Relaxed structures: ScCuSTe

In ScCuSTe, every Cu atom was replaced by Li, Ag or Au. Each began in the structure of ScCuSTe, and the atoms and the lattice relaxed within its symmetry.

ScCuSTe (Pmm2), relaxed in PBEsol (VASP):
{"group": "Pmm2", "cell": {"a": 3.935, "b": 4.726, "c": 4.446}, "sites": [["Cu", "1a", 0, 0, 0.5591], ["S", "1c", 0.5, 0, 0.2877], ["Sc", "1d", 0.5, 0.5, 0.3962], ["Te", "1b", 0, 0.5, 0.8643]]}

ScLiSTe (Pmm2), relaxed in r2SCAN (VASP):
{"group": "Pmm2", "cell": {"a": 4.241, "b": 5.01, "c": 4.264}, "sites": [["Li", "1a", 0, 0, 0.5988], ["S", "1c", 0.5, 0, 0.3239], ["Sc", "1d", 0.5, 0.5, 0.3425], ["Te", "1b", 0, 0.5, 0.8421]]}
